Relaxed surfaces of TiNiRh2 (P4/mmm)

Miller indices refer to the conventional cell with roughly a = 3.9 Å, c = 3.6 Å. A slab's termination, or an adsorbate's site, needn't be the most stable one. Unless it was free, the lattice is the bulk crystal's, which may come from another functional.

A (001) slab (4 Ni, 8 Rh and 4 Ti atoms, net moment 0.1 μB), relaxed in r2SCAN with the first 8 atoms held:
16
Lattice="3.8237 0 0 0 3.8237 0 0 0 27.2775" pbc="T T F"
Rh 1.912 0 10.944
Rh 0 1.912 10.944
Ti 0 0 12.74
Ni 1.912 1.912 12.74
Rh 1.912 0 14.537
Rh 0 1.912 14.537
Ti 0 0 16.334
Ni 1.912 1.912 16.334
Rh 1.912 0 7.413
Rh 0 1.912 7.413
Ti 0 0 9.086
Ni 1.912 1.912 9.138
Rh 1.912 0 18.198
Rh 0 1.912 18.198
Ti 0 0 19.812
Ni 1.912 1.912 19.873

A (001) slab with H added as an adsorbate (1 H, 8 Ni, 16 Rh and 8 Ti atoms, net moment 0.1 μB), relaxed in r2SCAN with the first 24 atoms held:
33
Lattice="3.8237 3.8237 0 -3.8237 3.8237 0 0 0 27.2775" pbc="T T F"
Rh 0 1.912 6.163
Rh -1.912 3.824 6.163
Rh 1.912 3.824 6.163
Rh 0 5.736 6.163
Ti 0 0 7.836
Ti 0 3.824 7.836
Ni -1.912 1.912 7.888
Ni 1.912 1.912 7.888
Rh 0 1.912 9.694
Rh -1.912 3.824 9.694
Rh 1.912 3.824 9.694
Rh 0 5.736 9.694
Ti 0 0 11.49
Ni -1.912 1.912 11.49
Ni 1.912 1.912 11.49
Ti 0 3.824 11.49
Rh 0 1.912 13.287
Rh -1.912 3.824 13.287
Rh 1.912 3.824 13.287
Rh 0 5.736 13.287
Ti 0 0 15.084
Ni -1.912 1.912 15.084
Ni 1.912 1.912 15.084
Ti 0 3.824 15.084
Rh 0.007 1.912 16.897
Rh -1.905 3.821 16.943
Rh 1.919 3.826 16.943
Rh 0.028 5.736 16.969
Ti -0.037 0.082 18.597
Ti -0.037 3.742 18.597
Ni -1.892 5.736 18.581
Ni -1.897 1.912 18.658
H -0.71 1.912 19.676

A (001) slab with H added as an adsorbate (1 H, 8 Ni, 16 Rh and 8 Ti atoms), relaxed in r2SCAN with the first 24 atoms held:
33
Lattice="3.8237 3.8237 0 -3.8237 3.8237 0 0 0 27.2775" pbc="T T F"
Rh 0 1.912 6.163
Rh -1.912 3.824 6.163
Rh 1.912 3.824 6.163
Rh 0 5.736 6.163
Ti 0 0 7.836
Ti 0 3.824 7.836
Ni -1.912 1.912 7.888
Ni 1.912 1.912 7.888
Rh 0 1.912 9.694
Rh -1.912 3.824 9.694
Rh 1.912 3.824 9.694
Rh 0 5.736 9.694
Ti 0 0 11.49
Ni -1.912 1.912 11.49
Ni 1.912 1.912 11.49
Ti 0 3.824 11.49
Rh 0 1.912 13.287
Rh -1.912 3.824 13.287
Rh 1.912 3.824 13.287
Rh 0 5.736 13.287
Ti 0 0 15.084
Ni -1.912 1.912 15.084
Ni 1.912 1.912 15.084
Ti 0 3.824 15.084
Rh 1.919 3.828 16.928
Rh 0.004 5.743 16.928
Rh 0.024 1.919 16.951
Rh -1.905 3.848 16.951
Ni -1.893 1.93 18.558
Ti 0.005 3.829 18.578
Ti 3.755 3.755 18.615
Ni 1.923 1.923 18.676
H 2.609 2.609 19.871

A (001) slab with H added as an adsorbate (1 H, 8 Ni, 16 Rh and 8 Ti atoms, net moment 0.5 μB), relaxed in r2SCAN with the first 24 atoms held:
33
Lattice="3.8237 3.8237 0 -3.8237 3.8237 0 0 0 27.2775" pbc="T T F"
Ti 0 0 6.216
Ni -1.912 1.912 6.155
Ni 1.912 1.912 6.155
Ti 0 3.824 6.216
Rh 0 1.912 7.829
Rh -1.912 3.824 7.829
Rh 1.912 3.824 7.829
Rh 0 5.736 7.829
Ti 0 0 9.694
Ni -1.912 1.912 9.694
Ni 1.912 1.912 9.694
Ti 0 3.824 9.694
Rh 0 1.912 11.49
Rh -1.912 3.824 11.49
Rh 1.912 3.824 11.49
Rh 0 5.736 11.49
Ti 0 0 13.287
Ni -1.912 1.912 13.287
Ni 1.912 1.912 13.287
Ti 0 3.824 13.287
Rh 0 1.912 15.084
Rh -1.912 3.824 15.084
Rh 1.912 3.824 15.084
Rh 0 5.736 15.084
Ni -1.912 1.912 16.871
Ni 1.912 1.912 16.884
Ti 0 0 16.951
Ti 0 3.824 16.951
Rh 0.005 1.912 18.628
Rh -1.912 3.829 18.628
Rh 1.912 3.819 18.628
Rh -0.005 5.736 18.628
H -1.912 1.912 19.132
